Relaxed structures: P4/nmm SnO(001) on F-43m AlP(110)

3 cells of SnO(001) on 2 of AlP(110), with [100] along [1-10]; the film is strained by +1.7% and −4.1% in the plane and +1.4% along its normal. The learned potential PET-MAD placed the film on the substrate, for up to three pairs of terminations. DFT then relaxed up to 6 Å on each side of the interface, with the rest of the substrate held and the rest of the film rigid, and the same atoms of each slab alone.

The interface (20 Al, 30 O, 20 P and 30 Sn atoms), relaxed in r2SCAN+rVV10:
100
Lattice="3.8633 0 0 0 10.9272 0 0 0 56" pbc="T T F"
P 3.858 1.223 7.083
P 3.858 6.686 7.083
Al 1.927 2.326 7.69
Al 1.927 7.79 7.69
Al 3.863 0.003 9.105
Al 3.863 5.467 9.105
P 1.93 4.099 9.2
P 1.93 9.562 9.2
P 0 1.342 11.098
Al 1.933 2.717 11.137
P 0 6.806 11.098
Al 1.933 8.181 11.137
Al 0 0 13.045
P 1.932 4.098 13.045
Al 0 5.464 13.045
P 1.932 9.561 13.045
P 0 1.366 14.976
Al 1.932 2.732 14.976
P 0 6.83 14.976
Al 1.932 8.195 14.976
Al 0 0 16.908
P 1.932 4.098 16.908
Al 0 5.464 16.908
P 1.932 9.561 16.908
P 0 1.366 18.84
Al 1.932 2.732 18.84
P 0 6.83 18.84
Al 1.932 8.195 18.84
Al 0 5.381 20.709
P 1.931 9.621 20.746
Al 3.863 0.058 20.807
P 1.932 4.014 20.822
P 3.862 6.867 22.51
Al 1.931 8.191 22.614
P 3.863 1.347 22.852
Al 1.931 2.752 22.872
Al 3.863 5.476 24.338
Al 3.863 10.5 24.431
P 1.931 4.215 24.749
P 1.931 9.203 24.698
Sn 0 6.836 26.802
Sn 0 3.049 27.006
Sn 0 10.644 27.174
O 1.932 6.838 27.824
O 0 5.019 28.037
O 0 8.64 28.009
O 1.932 10.492 28.168
O 1.932 3.108 28.269
O 0 1.258 28.598
Sn 1.932 5.028 29.181
Sn 1.932 8.571 29.172
Sn 1.932 1.379 29.568
Sn 0.001 3.168 31.93
Sn 0.001 6.811 31.93
Sn 0.001 10.453 31.93
O 1.933 3.169 33.044
O 1.933 6.811 33.044
O 1.933 10.453 33.044
O 0.001 1.347 33.147
O 0.001 4.99 33.147
O 0.001 8.632 33.147
Sn 1.933 1.347 34.262
Sn 1.933 4.99 34.262
Sn 1.933 8.632 34.262
Sn 0.001 3.168 36.768
Sn 0.001 6.811 36.768
Sn 0.001 10.453 36.768
O 1.933 3.169 37.881
O 1.933 6.811 37.881
O 1.933 10.453 37.881
O 0.001 1.347 37.985
O 0.001 4.99 37.985
O 0.001 8.632 37.985
Sn 1.933 1.347 39.1
Sn 1.933 4.99 39.1
Sn 1.933 8.632 39.1
Sn 0.001 3.168 41.605
Sn 0.001 6.811 41.605
Sn 0.001 10.453 41.605
O 1.933 3.169 42.719
O 1.933 6.811 42.719
O 1.933 10.453 42.719
O 0.001 1.347 42.823
O 0.001 4.99 42.823
O 0.001 8.632 42.823
Sn 1.933 1.347 43.938
Sn 1.933 4.99 43.938
Sn 1.933 8.632 43.938
Sn 3.859 3.172 46.56
Sn 3.859 6.814 46.56
Sn 3.859 10.456 46.56
O 1.926 3.173 47.667
O 1.926 6.815 47.667
O 1.926 10.457 47.667
O 3.858 1.35 47.782
O 3.858 4.993 47.782
O 3.858 8.635 47.782
Sn 1.927 1.35 48.901
Sn 1.927 4.993 48.901
Sn 1.927 8.635 48.901

The strained slab of P4/nmm SnO(001) alone (30 O and 30 Sn atoms), relaxed in r2SCAN+rVV10:
60
Lattice="3.8633 0 0 0 10.9272 0 0 0 35.84" pbc="T T F"
Sn 0.002 3.163 6.997
Sn 0.002 6.806 6.997
Sn 0.002 10.448 6.997
O 1.934 3.163 8.111
O 1.933 6.806 8.11
O 1.934 10.448 8.11
O 0.002 1.342 8.226
O 0.001 4.984 8.226
O 0.002 8.627 8.226
Sn 1.934 1.341 9.335
Sn 1.933 4.984 9.335
Sn 1.934 8.627 9.335
Sn 0.006 3.161 11.929
Sn 0.006 6.803 11.929
Sn 0.006 10.445 11.929
O 1.938 3.161 13.043
O 1.938 6.803 13.043
O 1.938 10.446 13.043
O 0.006 1.34 13.146
O 0.006 4.982 13.146
O 0.006 8.624 13.146
Sn 1.938 1.34 14.261
Sn 1.938 4.982 14.261
Sn 1.938 8.624 14.261
Sn 0.006 3.161 16.767
Sn 0.006 6.803 16.767
Sn 0.006 10.445 16.767
O 1.938 3.161 17.881
O 1.938 6.803 17.881
O 1.938 10.446 17.881
O 0.006 1.34 17.984
O 0.006 4.982 17.984
O 0.006 8.624 17.984
Sn 1.938 1.34 19.099
Sn 1.938 4.982 19.099
Sn 1.938 8.624 19.099
Sn 0.006 3.161 21.605
Sn 0.006 6.803 21.605
Sn 0.006 10.445 21.605
O 1.938 3.161 22.718
O 1.938 6.803 22.718
O 1.938 10.446 22.718
O 0.006 1.34 22.822
O 0.006 4.982 22.822
O 0.006 8.624 22.822
Sn 1.938 1.34 23.937
Sn 1.938 4.982 23.937
Sn 1.938 8.624 23.937
Sn 0 3.164 26.559
Sn 0 6.806 26.559
Sn 0 10.449 26.559
O 1.931 3.165 27.666
O 1.931 6.807 27.666
O 1.931 10.45 27.666
O 3.863 1.343 27.781
O 3.863 4.985 27.781
O 3.863 8.628 27.781
Sn 1.932 1.343 28.9
Sn 1.932 4.985 28.9
Sn 1.932 8.627 28.9
